Relaxed surfaces of YZr3N4 (C2/m)

Miller indices refer to the conventional cell with roughly a = 10.9 Å, b = 3.3 Å, c = 5.7 Å, beta = 100.0°. A slab's termination, or an adsorbate's site, needn't be the most stable one. Unless it was free, the lattice is the bulk crystal's, which may come from another functional.

A (101) slab (20 N, 5 Y and 15 Zr atoms), relaxed in r2SCAN:
40
Lattice="3.2825 0 0 0 13.1746 0 0 0 24.7177" pbc="T T F"
N 0 0.136 7.704
N 0 3.319 7.713
N 0 6.572 7.682
N 0 9.755 7.681
Y 1.641 11.537 7.654
Zr 1.641 1.723 7.841
Zr 1.641 8.193 7.846
Zr 1.641 4.924 7.879
N 1.641 1.637 9.972
N 1.641 8.318 10.01
Zr 0 9.928 10.018
N 1.641 11.545 9.994
Zr 0 13.158 10.017
Zr 0 3.291 10.063
N 1.641 4.871 10.062
Y 0 6.586 10.096
N 0 9.882 12.274
Zr 1.641 11.52 12.321
N 0 13.087 12.322
Y 1.641 1.651 12.359
N 0 3.39 12.396
Zr 1.641 4.957 12.397
N 0 6.595 12.444
Zr 1.641 8.239 12.359
Y 0 9.892 14.621
Zr 0 0.011 14.655
N 1.641 1.665 14.745
Zr 0 3.319 14.7
N 1.641 4.932 14.724
Zr 0 6.55 14.7
N 1.641 8.159 14.708
N 1.641 11.606 14.656
Zr 1.641 11.553 16.839
Zr 1.641 1.579 16.877
Zr 1.641 8.284 16.871
N 0 3.166 17.013
N 0 6.722 17.036
N 0 9.905 17.036
N 0 13.158 17.005
Y 1.641 4.94 17.064

A (31-1) slab (20 N, 5 Y and 15 Zr atoms), relaxed in r2SCAN:
40
Lattice="6.5797 0 0 -3.2846 6.5779 0 0 0 24.7235" pbc="T T F"
Y -1.644 4.936 7.644
N 3.338 0.054 7.728
N 6.511 0.055 7.656
N 3.243 3.238 7.708
N 0.061 3.252 7.715
Zr 4.94 1.627 7.828
Zr 1.66 1.686 7.865
Zr 1.633 4.927 7.877
N 1.696 1.677 10.029
N 4.892 1.675 9.957
Zr 0.003 3.306 10.049
Zr 3.297 3.319 10.042
N -1.595 4.898 10.033
N 1.621 4.911 10.046
Zr -0.003 6.544 10.05
Y -3.261 6.566 10.062
N 3.254 3.322 12.308
Zr 1.637 4.93 12.32
Zr 1.652 1.639 12.362
Y 4.942 1.639 12.362
N 0.054 3.314 12.358
Zr -1.617 4.927 12.403
N -3.234 6.534 12.416
N -0.034 6.542 12.366
N 1.608 1.602 14.695
Zr 0.023 3.313 14.674
Y 3.281 3.29 14.661
N -1.601 4.946 14.677
N 1.615 4.959 14.691
Zr 3.302 6.537 14.681
Zr 0.017 6.551 14.674
N 4.992 1.604 14.766
Zr -1.613 4.929 16.847
Zr 1.645 1.593 16.858
Zr 4.944 1.652 16.895
N 0.062 0.04 17.015
N 3.244 0.027 17.008
N -0.034 3.224 16.995
N 3.373 3.224 17.068
Y 1.664 4.921 17.079
